Relaxed surfaces of Lu3Al5O12 (Ia-3d)

Miller indices refer to the conventional cell with roughly a = 12.0 Å. A slab's termination, or an adsorbate's site, needn't be the most stable one. Unless it was free, the lattice is the bulk crystal's, which may come from another functional.

A (100) slab with Al3Lu5O12 beyond the crystal's formula (Al38Lu26O96), relaxed in r2SCAN:
160
Lattice="11.8976 0 0 0 11.8976 0 0 0 27.1376" pbc="T T F"
Lu 0 2.974 7.801
Lu 5.949 8.923 7.801
O 11.569 0.827 7.936
O 0.328 5.122 7.936
O 6.277 6.776 7.936
O 5.621 11.07 7.936
O 3.272 1.222 8.568
O 8.626 4.727 8.568
O 2.677 7.17 8.568
O 9.221 10.676 8.568
O 7.266 2.208 8.804
O 4.631 3.741 8.804
O 10.58 8.157 8.804
O 1.317 9.689 8.804
Al 10.419 0.006 9.022
Al 1.479 5.943 9.022
Al 7.427 5.955 9.022
Al 4.47 11.891 9.022
Lu 7.436 0.058 9.177
Lu 4.462 5.891 9.177
Lu 10.411 6.007 9.177
Lu 1.487 11.84 9.177
Al 3.112 2.938 9.303
Al 8.786 3.011 9.303
Al 2.837 8.887 9.303
Al 9.061 8.959 9.303
O 1.253 2.535 9.391
O 10.645 3.414 9.391
O 4.696 8.484 9.391
O 7.202 9.362 9.391
O 9.325 1.196 9.742
O 2.572 4.753 9.742
O 8.521 7.145 9.742
O 3.377 10.702 9.742
O 5.567 0.607 10.277
O 6.33 5.342 10.277
O 0.382 6.556 10.277
O 11.516 11.29 10.277
Lu 5.949 2.974 10.372
Lu 0 8.923 10.372
Al 0 2.974 10.607
Al 5.949 8.923 10.607
O 3.622 2.602 10.985
O 8.276 3.346 10.985
O 2.327 8.551 10.985
O 9.571 9.295 10.985
O 1.765 0.378 11.433
O 10.133 5.571 11.433
O 4.184 6.327 11.433
O 7.713 11.52 11.433
O 11.293 1.778 11.718
O 0.605 4.171 11.718
O 6.554 7.726 11.718
O 5.344 10.12 11.718
Al 5.925 0.018 12.06
Al 2.964 1.47 12.132
Lu 8.891 1.492 12.106
Lu 3.007 4.457 12.106
Al 8.934 4.479 12.132
Al 5.973 5.931 12.06
Al 0.024 5.967 12.06
Al 2.985 7.419 12.132
Lu 8.956 7.441 12.106
Lu 2.942 10.406 12.106
Al 8.913 10.427 12.132
Al 11.873 11.88 12.06
O 6.559 1.761 12.427
O 5.338 4.188 12.427
O 11.287 7.71 12.427
O 0.61 10.137 12.427
O 4.155 0.331 12.72
O 7.743 5.618 12.72
O 1.794 6.28 12.72
O 10.103 11.567 12.72
O 2.338 2.62 13.301
O 9.56 3.329 13.301
O 3.611 8.568 13.301
O 8.287 9.278 13.301
Lu 0 2.974 13.569
Al 5.949 2.974 13.569
Al 0 8.923 13.569
Lu 5.949 8.923 13.569
O 0.355 0.636 13.837
O 11.543 5.312 13.837
O 5.594 6.585 13.837
O 6.304 11.261 13.837
O 8.592 1.18 14.417
O 3.305 4.769 14.417
O 9.254 7.129 14.417
O 2.644 10.717 14.417
O 4.735 2.364 14.71
O 7.162 3.585 14.71
O 1.213 8.313 14.71
O 10.684 9.534 14.71
Al 1.504 0.01 15.005
Lu 4.466 0.033 15.032
Lu 7.431 5.916 15.032
Al 10.393 5.938 15.005
Lu 1.483 5.981 15.032
Al 4.445 5.959 15.005
Al 7.453 11.887 15.005
Lu 10.415 11.865 15.032
Al 2.992 2.999 15.078
Al 8.905 2.95 15.078
Al 2.956 8.947 15.078
Al 8.941 8.899 15.078
O 10.701 2.37 15.42
O 1.197 3.579 15.42
O 7.146 8.318 15.42
O 4.752 9.528 15.42
O 2.596 1.21 15.705
O 9.301 4.739 15.705
O 3.352 7.159 15.705
O 8.545 10.688 15.705
O 6.321 0.647 16.153
O 5.577 5.301 16.153
O 11.526 6.596 16.153
O 0.372 11.25 16.153
Al 0 2.974 16.53
Al 5.949 8.923 16.53
Lu 5.949 2.974 16.766
Lu 0 8.923 16.766
O 8.316 2.593 16.861
O 3.582 3.356 16.861
O 9.53 8.542 16.861
O 2.367 9.305 16.861
O 10.119 0.402 17.395
O 1.778 5.547 17.395
O 7.727 6.351 17.395
O 4.17 11.495 17.395
O 0.439 1.721 17.746
O 11.458 4.227 17.746
O 5.51 7.67 17.746
O 6.388 10.176 17.746
Al 5.985 0.137 17.835
Al 5.913 5.811 17.835
Al 11.861 6.086 17.835
Al 0.036 11.76 17.835
Lu 3.032 1.487 17.961
Lu 8.865 4.461 17.961
Lu 2.917 7.436 17.961
Lu 8.981 10.41 17.961
Al 8.929 1.496 18.116
Al 2.968 4.453 18.116
Al 8.917 7.445 18.116
Al 2.981 10.402 18.116
O 5.183 1.657 18.333
O 6.715 4.292 18.333
O 0.766 7.606 18.333
O 11.131 10.241 18.333
O 7.702 0.298 18.57
O 4.196 5.651 18.57
O 10.145 6.246 18.57
O 1.753 11.6 18.57
O 9.75 2.646 19.202
O 2.147 3.303 19.202
O 8.096 8.595 19.202
O 3.802 9.251 19.202
Lu 0 2.974 19.337
Lu 5.949 8.923 19.337

A (100) slab with AlLu7O10 beyond the crystal's formula (Al76Lu52O190, net moment 4 μB), relaxed in r2SCAN:
318
Lattice="16.8257 0 0 0 16.8257 0 0 0 27.1376" pbc="T T F"
Lu 6.35 6.216 7.622
Lu 6.353 14.837 7.618
Lu 14.76 6.311 7.789
Lu 14.741 14.71 7.8
O 16.032 4.565 7.943
O 13.46 8.052 7.914
O 7.614 13.035 7.866
O 8.075 4.966 7.973
O 4.598 7.63 8.007
O 16.491 13.388 7.969
O 13.004 15.978 7.955
O 4.964 16.497 7.954
O 7.467 9.872 8.549
O 15.811 1.448 8.577
O 5.244 2.744 8.608
O 11.189 5.215 8.577
O 1.467 7.43 8.569
O 13.653 11.175 8.563
O 2.753 13.53 8.565
O 9.903 15.793 8.581
O 1.726 0.654 8.812
O 9.044 1.709 8.82
O 12.007 2.479 8.812
O 2.52 3.634 8.824
O 10.176 8.999 8.77
Al 7.265 11.61 8.827
O 10.881 11.99 8.814
O 0.764 10.179 8.901
Al 5.269 1.038 9.035
Al 15.794 3.166 9.022
Al 9.469 5.229 9.028
Al 3.174 7.426 9.046
Al 13.687 9.45 8.984
Al 11.6 15.755 9.034
O 5.407 11.507 9.086
Al 1.048 13.65 9.05
Lu 9.433 13.661 9.128
Lu 3.145 15.86 9.149
Lu 13.64 1.088 9.175
Lu 7.399 3.115 9.171
Lu 1.115 5.24 9.18
Lu 11.565 7.366 9.152
Al 8.534 8.483 9.245
Lu 5.485 9.23 9.172
Lu 15.813 11.549 9.198
Al 8.536 0.049 9.276
Al 0.091 0.129 9.304
Al 4.187 4.118 9.283
Al 12.515 4.122 9.303
Al 0.167 8.513 9.304
Al 12.535 12.495 9.299
Al 4.204 12.823 9.288
O 5.767 5.109 9.405
O 13.55 5.735 9.378
O 15.948 6.898 9.395
O 6.904 7.522 9.4
O 14.169 13.51 9.402
O 5.137 14.288 9.448
O 7.568 15.262 9.412
O 15.33 15.903 9.388
O 14.179 3.23 9.744
O 15.335 9.402 9.657
O 1.008 15.275 9.717
O 6.874 0.952 9.77
O 3.231 5.826 9.803
O 9.415 6.849 9.753
O 11.657 14.14 9.758
O 3.5 8.783 10.212
O 8.38 11.945 10.209
O 11.942 0.147 10.282
O 4.046 0.692 10.297
O 0.178 3.515 10.275
O 9.133 4.038 10.302
O 12.496 9.101 10.256
Lu 10.51 10.492 10.298
O 0.717 12.464 10.341
Lu 2.134 2.131 10.364
Lu 10.507 2.09 10.363
Al 6.337 6.296 10.576
Al 14.745 6.308 10.596
Lu 2 10.535 10.628
Al 14.734 14.725 10.607
Al 6.368 14.771 10.602
O 8.626 9.125 10.942
O 3.566 12.357 10.905
O 9.145 0.196 10.982
O 0.209 0.702 10.992
O 4.019 3.506 10.978
O 11.919 4.004 10.987
O 0.713 8.622 11.02
O 12.435 11.876 10.976
O 14.146 0.97 11.434
O 0.972 5.725 11.448
O 11.663 6.882 11.422
O 5.736 9.459 11.416
O 9.372 14.125 11.421
O 3.236 15.281 11.426
O 6.908 3.227 11.455
O 15.33 11.608 11.455
O 15.142 5.036 11.716
O 7.596 5.899 11.727
O 5.074 6.813 11.686
O 14.335 7.597 11.708
O 6.663 13.413 11.701
O 16.003 14.299 11.726
O 13.458 15.135 11.715
O 5.92 16.006 11.751
Al 12.627 8.426 12.03
Al 8.378 12.596 11.982
Al 4.221 0.026 12.069
Al 15.766 1.048 12.131
Lu 7.391 1.075 12.092
Lu 13.644 3.116 12.104
Al 5.28 3.157 12.13
Al -0.001 4.168 12.057
Al 8.449 4.208 12.067
Lu 3.138 5.235 12.086
Al 11.574 5.265 12.131
Lu 9.484 7.362 12.072
Al 4.186 8.435 12.07
Lu 15.766 9.443 12.13
Al 7.372 9.469 12.092
Al 13.693 11.557 12.126
Al 0.02 12.643 12.1
Lu 11.536 13.64 12.056
Al 3.166 13.661 12.102
Lu 1.1 15.799 12.116
Al 9.467 15.75 12.12
Al 12.593 16.814 12.056
Al 1.054 7.333 12.155
Lu 5.211 11.526 12.232
O 10.056 11.778 12.321
O 2.529 0.791 12.439
O 11.814 1.665 12.437
O 9.232 2.532 12.442
O 1.682 3.388 12.422
O 10.949 9.201 12.383
O 3.388 10.11 12.503
O 0.838 10.935 12.489
O 5.234 1.509 12.722
O 15.794 2.697 12.715
O 9.931 5.252 12.734
O 2.718 7.407 12.686
O 13.647 9.909 12.726
O 7.372 11.111 12.712
O 1.531 13.614 12.722
O 11.118 15.766 12.712
O 4.906 4.435 13.284
O 12.828 4.899 13.303
O 16.625 7.704 13.323
O 7.719 8.24 13.289
O 13.315 12.816 13.287
O 4.379 13.282 13.315
O 8.218 16.102 13.302
O 16.128 16.615 13.302
Al 10.511 10.511 13.461
Al 2.101 2.095 13.566
Al 10.518 2.095 13.572
Lu 6.31 6.325 13.569
Lu 14.723 6.274 13.569
Lu 6.31 14.741 13.569
Lu 14.723 14.744 13.569
Al 2.108 10.511 13.677
O 16.617 4.899 13.834
O 12.82 7.704 13.815
O 4.901 8.24 13.849
O 8.24 13.282 13.823
O 4.401 16.102 13.836
O 13.317 16.615 13.835
O 7.713 4.435 13.854
O 16.13 12.816 13.851
O 7.385 1.509 14.416
O 13.651 2.697 14.423
O 2.688 5.252 14.404
O 15.798 9.909 14.412
O 5.247 11.111 14.426
O 11.088 13.614 14.415
O 1.501 15.766 14.426
O 9.901 7.407 14.451
O 9.231 10.11 14.635
O 11.781 10.935 14.649
O 10.09 0.791 14.699
O 0.805 1.665 14.7
O 3.388 2.532 14.695
O 10.937 3.388 14.715
O 1.671 9.201 14.755
O 2.564 11.778 14.817
Lu 7.408 11.526 14.905
Al 13.679 1.048 15.006
Lu 5.228 1.075 15.045
Lu 15.801 3.116 15.034
Al 7.339 3.157 15.007
Al 1.046 5.265 15.007
Al 11.565 7.333 14.983
Lu 13.679 9.443 15.007
Al 5.247 9.469 15.046
Al 15.752 11.557 15.012
Al 12.599 12.643 15.037
Al 9.454 13.661 15.035
Al 3.152 15.75 15.017
Lu 11.52 15.799 15.022
Al 8.399 0.026 15.069
Al 4.17 4.208 15.071
Al 12.62 4.168 15.081
Lu 9.481 5.235 15.051
Lu 3.135 7.362 15.066
Al 8.433 8.435 15.068
Al 16.818 8.426 15.107
Lu 1.084 13.64 15.082
Al 0.027 16.814 15.082
Al 4.241 12.596 15.156
O 14.303 5.036 15.421
O 5.024 5.899 15.411
O 15.11 7.597 15.43
O 5.956 13.413 15.436
O 13.443 14.299 15.411
O 15.988 15.135 15.422
O 6.7 16.006 15.386
O 7.545 6.813 15.452
O 15.299 0.97 15.703
O 5.711 3.227 15.683
O 11.647 5.725 15.69
O 0.956 6.882 15.716
O 6.883 9.459 15.721
O 14.115 11.608 15.683
O 3.248 14.125 15.717
O 9.383 15.281 15.712
O 12.41 0.702 16.145
O 11.906 8.622 16.117
O 3.475 0.196 16.156
O 8.601 3.506 16.16
O 0.7 4.004 16.15
O 3.994 9.125 16.196
O 0.184 11.876 16.162
O 9.053 12.357 16.232
Al 14.7 6.308 16.541
Lu 10.619 10.535 16.509
Al 14.711 14.725 16.531
Al 6.251 14.771 16.536
Al 6.282 6.296 16.562
O 8.574 0.692 16.841
Lu 2.113 2.09 16.775
Lu 10.485 2.131 16.773
O 3.486 4.038 16.835
Lu 2.11 10.492 16.839
O 11.902 12.464 16.797
O 0.677 0.147 16.856
O 12.442 3.515 16.863
O 9.12 8.783 16.926
O 0.124 9.101 16.881
O 4.239 11.945 16.928
O 9.389 5.826 17.335
O 5.746 0.952 17.367
O 15.266 3.23 17.393
O 3.205 6.849 17.384
O 0.962 14.14 17.38
O 11.611 15.275 17.421
O 14.11 9.402 17.481
O 6.852 5.109 17.732
O 13.497 6.898 17.742
O 5.715 7.522 17.737
O 15.276 13.51 17.736
O 7.482 14.288 17.69
O 5.051 15.262 17.725
O 14.115 15.903 17.749
Al 12.529 0.129 17.834
Al 0.105 4.122 17.834
O 15.895 5.735 17.759
Al 12.452 8.513 17.834
Al 0.084 12.495 17.838
Al 8.415 12.823 17.849
Al 4.084 0.049 17.861
Al 8.433 4.118 17.854
Al 4.085 8.483 17.892
Lu 13.632 11.549 17.94
Lu 15.806 1.088 17.962
Lu 5.22 3.115 17.966
Lu 11.505 5.24 17.958
Lu 1.054 7.366 17.986
Lu 7.134 9.23 17.966
Lu 3.186 13.661 18.009
Lu 9.474 15.86 17.988
Al 7.351 1.038 18.103
Al 13.651 3.166 18.116
Al 3.15 5.229 18.11
Al 9.445 7.426 18.092
O 7.212 11.507 18.052
Al 11.571 13.65 18.088
Al 1.02 15.755 18.104
Al 15.758 9.45 18.154
O 11.855 10.179 18.236
O 10.893 0.654 18.326
O 3.575 1.709 18.318
O 0.613 2.479 18.325
O 10.1 3.634 18.314
Al 5.354 11.61 18.31
O 1.739 11.99 18.324
O 2.443 8.999 18.368
O 7.375 2.744 18.53
O 13.634 1.448 18.561
O 1.431 5.215 18.561
O 11.152 7.43 18.569
O 5.152 9.872 18.588
O 15.793 11.175 18.574
O 9.867 13.53 18.573
O 2.716 15.793 18.557
O 8.021 7.63 19.131
O 13.413 4.565 19.195
O 4.544 4.966 19.164
O 15.985 8.052 19.224
O 12.954 13.388 19.169
O 16.441 15.978 19.182
O 7.655 16.497 19.184
Lu 14.685 6.311 19.348
O 5.005 13.035 19.272
Lu 14.704 14.71 19.338
Lu 6.269 6.216 19.516
Lu 6.266 14.837 19.519

A (100) slab with AlLu9O14 beyond the crystal's formula (Al76Lu54O194, net moment 2 μB), relaxed in r2SCAN:
324
Lattice="16.8257 0 0 0 16.8257 0 0 0 30.112" pbc="T T F"
Lu 11.357 12.087 8.476
O 13.207 12.887 8.858
Lu 14.548 14.497 9.214
Lu 6.313 6.329 9.284
Lu 14.732 6.294 9.273
Lu 6.251 14.749 9.275
O 7.595 4.58 9.423
O 16.473 5.034 9.416
O 12.99 7.624 9.425
O 5.016 8.071 9.42
O 7.985 13.432 9.425
O 4.537 16.036 9.433
O 13.376 16.418 9.434
O 16.115 12.949 9.473
O 10.905 13.642 9.852
O 13.638 2.74 10.048
O 9.873 7.424 10.037
O 15.852 9.829 10.043
O 7.371 1.473 10.061
O 2.759 5.243 10.056
O 5.219 11.183 10.067
O 1.458 15.81 10.063
O 11.963 10.956 10.152
O 10.113 0.634 10.291
O 0.606 1.695 10.298
O 3.564 2.506 10.299
O 10.901 3.592 10.292
O 1.745 9.041 10.311
O 9.096 10.19 10.262
O 2.483 12.008 10.3
Al 13.657 1.006 10.481
Al 7.356 3.188 10.511
Al 1.042 5.251 10.504
Al 11.584 7.391 10.502
Al 5.254 9.464 10.499
Al 15.858 11.545 10.498
Al 3.154 15.788 10.53
Al 9.299 13.745 10.562
Lu 5.203 1.114 10.667
Lu 15.804 3.089 10.663
Lu 9.506 5.236 10.657
Lu 3.132 7.401 10.672
Lu 13.74 9.421 10.681
Lu 7.358 11.548 10.67
Al 12.817 12.551 10.725
Lu 1.052 13.671 10.669
Lu 11.525 15.819 10.653
Al 0.084 0.032 10.775
Al 8.466 0.155 10.797
Al 4.079 4.146 10.796
Al 12.549 4.078 10.779
Al 0.11 8.513 10.796
Al 8.559 8.527 10.763
Al 4.114 12.52 10.8
O 15.917 15.262 10.846
O 14.145 5.11 10.866
O 5.115 5.757 10.88
O 7.517 6.912 10.872
O 15.284 7.513 10.878
O 5.717 13.541 10.885
O 6.873 15.932 10.867
O 13.461 14.226 11.051
O 15.261 0.961 11.226
O 5.74 3.255 11.229
O 11.648 5.774 11.214
O 0.971 6.867 11.226
O 6.898 9.41 11.175
O 14.236 11.556 11.258
O 3.234 14.178 11.257
O 9.356 15.322 11.287
O 11.934 8.629 11.74
O 3.504 0.178 11.777
O 12.444 0.701 11.755
O 8.57 3.532 11.76
O 0.692 4.046 11.757
O 4.072 9.117 11.776
O 0.185 11.894 11.8
O 9.077 12.484 11.774
Lu 2.08 2.091 11.851
Lu 10.516 2.108 11.855
Lu 2.109 10.541 11.858
Lu 10.521 10.574 11.902
Al 6.319 6.333 12.09
Al 14.719 6.297 12.091
Al 6.291 14.744 12.094
Al 14.768 14.778 12.1
O 11.939 12.422 12.347
O 0.7 0.187 12.468
O 8.605 0.753 12.476
O 12.426 3.503 12.468
O 3.484 4.027 12.478
O 9.141 8.644 12.455
O 0.195 9.119 12.477
O 4.005 11.908 12.48
O 5.72 0.999 12.92
O 15.309 3.229 12.918
O 9.394 5.743 12.909
O 3.228 6.91 12.929
O 14.148 9.377 12.926
O 6.887 11.636 12.924
O 0.981 14.139 12.948
O 11.624 15.327 12.913
O 6.729 5.059 13.203
O 15.994 5.896 13.204
O 13.444 6.734 13.193
O 5.901 7.609 13.206
O 15.166 13.467 13.214
O 7.563 14.311 13.203
O 5.03 15.162 13.215
O 14.329 16.032 13.233
Al 12.624 0.038 13.542
Al 0.03 4.213 13.544
Al 8.407 4.194 13.541
Al 12.591 8.419 13.541
Al 11.572 13.679 13.54
Al 4.174 0.013 13.553
Al 7.34 1.077 13.622
Lu 15.791 1.068 13.593
Lu 5.224 3.148 13.595
Al 13.689 3.159 13.618
Lu 11.546 5.241 13.586
Al 3.149 5.288 13.626
Lu 1.078 7.395 13.604
Al 9.469 7.364 13.601
Al 4.21 8.455 13.552
Lu 7.379 9.49 13.591
Al 15.766 9.47 13.628
Al 5.268 11.574 13.627
Lu 13.665 11.562 13.597
Al 0.008 12.598 13.562
Al 8.431 12.643 13.554
Lu 3.123 13.658 13.597
Al 1.054 15.764 13.628
Lu 9.493 15.822 13.599
O 10.941 0.83 13.911
O 3.397 1.692 13.926
O 0.818 2.54 13.911
O 10.09 3.412 13.911
O 2.529 9.233 13.926
O 11.806 10.115 13.9
O 9.236 10.954 13.894
O 1.688 11.818 13.933
O 13.645 1.517 14.21
O 7.374 2.726 14.206
O 1.5 5.255 14.212
O 11.116 7.399 14.187
O 5.235 9.929 14.224
O 15.792 11.117 14.219
O 9.928 13.652 14.168
O 2.703 15.803 14.214
O 12.805 13.301 14.739
O 13.32 4.417 14.786
O 4.407 4.926 14.794
O 8.217 7.727 14.777
O 16.133 8.219 14.801
O 4.901 12.83 14.794
O 16.632 16.128 14.802
O 7.708 16.643 14.785
Al 2.103 2.119 15.059
Al 10.517 2.119 15.053
Lu 6.31 6.316 15.056
Lu 14.723 6.312 15.056
Al 2.105 10.526 15.059
Al 10.514 10.526 15.053
Lu 6.31 14.749 15.056
Lu 14.723 14.734 15.056
O 16.125 4.417 15.326
O 8.213 4.926 15.318
O 4.402 7.727 15.335
O 13.312 8.219 15.311
O 7.718 12.83 15.318
O 12.813 16.128 15.31
O 4.911 16.643 15.327
O 16.64 13.301 15.373
O 15.8 1.517 15.902
O 5.245 2.726 15.906
O 11.119 5.255 15.9
O 1.503 7.399 15.925
O 7.385 9.929 15.888
O 13.653 11.117 15.893
O 2.691 13.652 15.944
O 9.916 15.803 15.898
O 1.678 0.83 16.201
O 9.222 1.692 16.186
O 11.801 2.54 16.201
O 2.529 3.412 16.201
O 10.09 9.233 16.186
O 0.813 10.115 16.212
O 3.383 10.954 16.218
O 10.932 11.818 16.179
Al 5.28 1.077 16.49
Lu 13.654 1.068 16.519
Lu 7.395 3.148 16.517
Al 15.756 3.159 16.494
Lu 1.074 5.241 16.526
Al 9.47 5.288 16.486
Al 3.151 7.364 16.511
Lu 11.541 7.395 16.508
Lu 5.241 9.49 16.521
Al 13.679 9.47 16.484
Al 7.351 11.574 16.485
Lu 15.78 11.562 16.515
Al 12.612 12.598 16.55
Lu 9.496 13.658 16.515
Lu 3.126 15.822 16.513
Al 11.566 15.764 16.484
Al 8.445 0.013 16.559
Al 16.821 0.038 16.57
Al 4.213 4.194 16.571
Al 12.59 4.213 16.568
Al 0.028 8.419 16.571
Al 8.409 8.455 16.56
Al 4.188 12.643 16.558
Al 1.048 13.679 16.572
O 5.891 5.059 16.909
O 13.451 5.896 16.908
O 16.001 6.734 16.919
O 6.718 7.609 16.906
O 14.279 13.467 16.898
O 5.056 14.311 16.909
O 7.589 15.162 16.897
O 15.116 16.032 16.879
O 6.899 0.999 17.192
O 14.136 3.229 17.194
O 3.225 5.743 17.203
O 9.392 6.91 17.183
O 15.297 9.377 17.186
O 5.732 11.636 17.188
O 11.638 14.139 17.164
O 0.995 15.327 17.199
O 11.919 0.187 17.644
O 4.014 0.753 17.636
O 0.193 3.503 17.644
O 9.136 4.027 17.634
O 12.425 9.119 17.635
O 8.614 11.908 17.632
O 3.478 8.644 17.657
O 0.681 12.422 17.765
Al 6.3 6.333 18.022
Al 14.726 6.297 18.021
Al 6.329 14.744 18.018
Al 14.678 14.778 18.012
Lu 2.099 10.574 18.21
O 9.116 0.178 18.335
Lu 2.103 2.108 18.257
Lu 10.539 2.091 18.261
O 8.548 9.117 18.336
Lu 10.51 10.541 18.254
O 12.435 11.894 18.312
O 3.542 12.484 18.338
O 0.175 0.701 18.357
O 4.049 3.532 18.352
O 11.927 4.046 18.355
O 0.685 8.629 18.372
O 3.263 15.322 18.825
O 14.185 0.961 18.886
O 6.879 3.255 18.883
O 0.972 5.774 18.898
O 11.648 6.867 18.886
O 5.721 9.41 18.937
O 15.209 11.556 18.854
O 9.386 14.178 18.855
O 15.984 14.226 19.061
O 15.3 5.11 19.246
O 7.504 5.757 19.232
O 5.102 6.912 19.24
O 14.161 7.513 19.234
O 6.902 13.541 19.227
O 5.747 15.932 19.245
Al 12.536 0.032 19.337
Al 4.153 0.155 19.315
Al 0.07 4.078 19.333
Al 8.54 4.146 19.316
Al 4.06 8.527 19.349
Al 12.509 8.513 19.316
Al 8.506 12.52 19.312
O 13.528 15.262 19.266
Lu 7.416 1.114 19.445
Lu 13.641 3.089 19.449
Lu 9.487 7.401 19.44
Lu 15.705 9.421 19.431
Lu 5.261 11.548 19.442
Al 16.628 12.551 19.387
Lu 11.568 13.671 19.443
Lu 3.113 5.236 19.455
Lu 1.094 15.819 19.459
Al 15.788 1.006 19.631
Al 5.263 3.188 19.601
Al 11.577 5.251 19.608
Al 1.036 7.391 19.61
Al 7.366 9.464 19.613
Al 13.587 11.545 19.614
Al 3.321 13.745 19.55
Al 9.466 15.788 19.582
O 2.506 0.634 19.821
O 12.013 1.695 19.814
O 9.055 2.506 19.813
O 1.718 3.592 19.82
O 10.875 9.041 19.801
O 3.524 10.19 19.85
O 10.136 12.008 19.812
O 0.656 10.956 19.96
O 7.4 11.183 20.045
O 11.161 15.81 20.049
O 5.248 1.473 20.051
O 15.807 2.74 20.064
O 9.861 5.243 20.056
O 2.746 7.424 20.075
O 13.593 9.829 20.069
O 1.714 13.642 20.26
O 13.33 12.949 20.639
O 5.024 4.58 20.689
O 12.972 5.034 20.696
O 16.455 7.624 20.687
O 7.603 8.071 20.692
O 4.634 13.432 20.687
O 8.083 16.036 20.679
O 16.069 16.418 20.678
Lu 6.306 6.329 20.828
Lu 14.713 6.294 20.839
Lu 6.369 14.749 20.837
Lu 14.897 14.497 20.898
O 16.238 12.887 21.254
Lu 1.262 12.087 21.636

A (100) slab with Al3Lu5O10 beyond the crystal's formula (Al38Lu26O94, net moment 4 μB), relaxed in r2SCAN:
158
Lattice="11.8976 0 0 0 11.8976 0 0 0 27.1376" pbc="T T F"
Lu 0.194 3.017 7.619
Lu 5.915 8.834 7.632
O 11.647 0.87 7.876
O 0.308 5.179 7.923
O 6.23 6.702 7.994
O 5.676 11.042 8.024
O 3.334 1.214 8.587
O 8.544 4.638 8.572
O 2.675 7.175 8.604
O 9.292 10.633 8.56
Al 10.385 0.106 8.83
O 10.6 8.122 8.774
O 1.349 9.749 8.836
O 4.745 3.693 8.907
Al 1.49 5.935 8.995
Al 7.406 5.924 9.05
Lu 1.484 0.027 9.145
Al 4.518 0.011 9.058
O 8.99 1.341 9.068
Lu 10.456 5.988 9.109
Lu 4.465 5.926 9.183
Al 9.066 8.9 9.248
Lu 7.437 11.576 9.184
Al 3.131 2.924 9.257
Al 9.071 3.114 9.3
Al 2.887 8.908 9.279
O 1.295 2.468 9.447
O 10.772 3.496 9.429
O 4.715 8.436 9.425
O 7.229 9.36 9.418
O 2.595 4.734 9.708
O 8.533 7.1 9.728
O 3.42 10.739 9.812
O 5.709 0.742 10.225
O 11.406 11.457 10.219
O 0.379 6.541 10.263
Lu 0.006 8.938 10.294
O 6.35 5.321 10.353
Al 0.067 2.967 10.599
Lu 5.858 3.059 10.615
Al 5.956 8.905 10.583
O 8.284 3.227 10.911
O 9.575 9.278 10.948
O 3.624 2.617 11.007
O 2.332 8.565 10.97
O 1.735 0.407 11.447
O 10.116 5.534 11.408
O 7.765 11.553 11.431
O 4.181 6.298 11.464
O 11.2 1.82 11.704
O 0.633 4.173 11.743
O 6.547 7.725 11.738
O 5.405 10.153 11.69
Al 11.833 0.024 12.008
Al 11.89 5.969 12.015
Al 5.935 0.03 12.074
Al 2.941 1.485 12.148
Al 8.908 4.449 12.09
Lu 2.957 4.461 12.082
Al 5.972 5.95 12.097
Al 2.997 7.436 12.103
Lu 8.951 7.421 12.069
Lu 2.93 10.427 12.056
Al 8.944 10.411 12.108
Lu 8.844 1.483 12.267
O 0.572 10.165 12.335
O 11.264 7.705 12.379
O 6.545 1.77 12.523
O 5.335 4.167 12.482
O 4.158 0.348 12.697
O 7.741 5.59 12.717
O 1.777 6.31 12.687
O 10.086 11.58 12.742
O 2.319 2.635 13.322
O 9.516 3.346 13.312
O 3.618 8.578 13.286
O 8.301 9.27 13.275
Al 11.89 8.942 13.462
Lu 11.884 2.988 13.569
Lu 5.939 8.933 13.569
Al 5.93 2.982 13.676
O 0.339 0.655 13.815
O 11.526 5.356 13.826
O 5.602 6.571 13.862
O 6.294 11.254 13.852
O 3.292 4.786 14.395
O 9.282 7.131 14.421
O 2.627 10.714 14.441
O 8.562 1.198 14.451
O 1.205 8.327 14.614
O 10.705 9.537 14.655
O 4.707 2.403 14.803
O 7.167 3.608 14.758
Lu 1.491 6.028 14.871
Al 1.49 0.034 14.99
Al 4.461 5.928 15.029
Al 10.423 5.964 15.047
Al 8.922 8.9 15.04
Al 7.436 11.875 15.035
Lu 4.445 0.045 15.082
Lu 10.411 0.017 15.056
Al 2.95 3.039 15.13
Al 8.903 2.982 15.123
Lu 7.451 5.921 15.068
Al 2.944 8.937 15.063
O 10.699 2.341 15.394
O 1.154 3.672 15.434
O 7.147 8.325 15.399
O 4.719 9.467 15.448
O 2.568 1.239 15.69
O 9.338 4.756 15.729
O 3.319 7.107 15.706
O 8.574 10.691 15.674
O 0.358 11.248 16.131
O 6.307 0.642 16.168
O 5.594 5.297 16.19
O 11.645 6.588 16.226
Al 0.007 2.907 16.538
Lu 11.813 9.014 16.523
Al 5.967 8.916 16.554
Lu 5.934 2.968 16.844
O 9.551 8.522 16.784
O 8.331 2.596 16.875
O 3.415 3.466 16.919
O 2.232 9.163 16.913
O 4.133 11.452 17.326
O 10.138 0.38 17.43
O 7.772 6.339 17.41
O 0.506 1.679 17.691
O 11.376 4.1 17.709
O 5.512 7.643 17.72
O 6.436 10.157 17.713
Al 11.758 5.801 17.837
Al 5.964 0.088 17.858
Al 5.972 5.806 17.89
Al 0.05 11.741 17.881
Lu 2.947 1.491 17.992
Lu 8.884 4.416 18.029
Lu 3.296 7.435 17.953
Lu 8.946 10.407 17.955
Al 8.937 1.485 18.143
O 1.633 5.882 18.07
Al 8.948 7.466 18.088
Al 2.963 10.354 18.08
O 11.179 10.127 18.23
O 5.123 1.625 18.302
Al 2.869 4.487 18.308
O 6.75 4.272 18.364
O 7.697 0.3 18.534
O 4.239 5.58 18.578
O 10.234 6.328 18.566
O 1.76 11.538 18.55
O 8.17 8.642 19.144
O 3.83 9.196 19.114
O 9.693 2.667 19.214
O 2.104 3.225 19.261
Lu 11.855 2.781 19.518
Lu 6.038 8.957 19.505
